CdFe2SiP (I4mm)

This crystal was built from CaFe2SiP (I4mm; itself a constructed crystal) by replacing Ca by Cd.

Method
We optimised the atoms and lattice with plane-wave r2SCAN in our DFT code, keeping the symmetry. For comparison we relaxed it with the hybrid HSE06 (our DFT code) and PBEsol (our DFT code).

Computing times, on virtual CPUs of a shared AMD EPYC server
Method | k-points | One run
r2SCAN (our DFT code) | 11×11×11 | 80 s on 1 CPU
PBEsol (our DFT code) | 11×11×11 | 65 s on 1 CPU
r2SCAN-L (VASP) | 11×11×11 | not given
r2SCAN+rVV10 (our DFT code) | 11×11×11 | 52 s on 1 CPU
HSE06 (our DFT code) | 9×9×9 | 2.7 min on 6 CPUs
RPA@r2SCAN (VASP) | n/a | not given
PBEsol+DMFT (w2dynamics) | 12×12×12 | not given
One run is the wall time to compute the 5-atom cell from scratch, at fixed geometry with those k-points, plus any analysis of its bands, orbitals and charges, which differs between methods. The RPA's time for a cell covers about twenty starts of its program, on the primitive cell and several k-meshes, which count as one run. DMFT's k-points and times are for primitive cells, which can have fewer atoms, and one run covers its bands and all the iterations of its loop.

The properties listed below are for a state with no moment on Fe. The formation energy's elemental references include orthorhombic P. HSE06 tends to make a metal's bands too wide and its moments too large, so a GGA is often nearer to measurement. The density of states is a broadened average over interpolated bands, and can be 20% or more from the value at the Fermi level itself. A review of the runs doubts the density of states from PBEsol (our DFT code), r2SCAN (our DFT code), r2SCAN-L (VASP) and r2SCAN+rVV10 (our DFT code), as the average over energy may be far from the value at the Fermi level itself, and can even change the other way.

Structure
The crystal is tetragonal (I4mm). Its primitive cell in POSCAR format:
CdFe2SiP
1.0
0 -3.882 0
-3.882 0 0
1.941 -1.941 -4.4911
Si P Cd Fe
1 1 1 2
Direct
0.3746 0.6254 0.2509
0.6311 0.3689 0.7379
0.9926 0.0074 0.0149
0.7456 0.7544 0.5089
0.2456 0.2544 0.5089

Properties
Formation energy (eV/atom): r2SCAN gives −0.026, HSE06 gives 0.285, PBEsol gives −0.307
Volume per atom (Å³): r2SCAN gives 13.54, HSE06 gives 13.27, PBEsol gives 13.34
Bulk modulus (GPa): PBEsol gives 167
Density of states at E_F (states/eV per atom): r2SCAN gives 0.79, HSE06 gives 0.60, PBEsol gives 0.79
Shear modulus (GPa): PBEsol gives 41
Highest phonon at Γ (cm⁻¹): r2SCAN gives 470, HSE06 gives 444, PBEsol gives 490

It has no band gap in r2SCAN, and the states at the Fermi level are mainly Fe d. It has none in HSE06 either. Dynamical mean-field theory (PBEsol+DMFT in w2dynamics; U = 6.6 eV and J = 0.82 eV on Fe d; a static U of 2 eV on P p) describes the paramagnet at 600 K. Such results depend on U and J, and some true Mott insulators stay metals. The paramagnet is a Fermi liquid. It has a mass enhancement of 1.4 and no large unscreened d moment.

Stability
At 0 K, r2SCAN finds no imaginary vibration at the zone centre. The RPA's numerical error is about 5 meV per atom in a crystal with a clear gap and 15 in one without, or at times three times that, so it doesn't resolve smaller differences. Its formation energies count from magnetic elements whose own energies can be 0.1 to 0.2 eV per atom off. In RPA@r2SCAN (VASP), at the r2SCAN geometry, this crystal's formation energy from the elements is −0.132 eV/atom.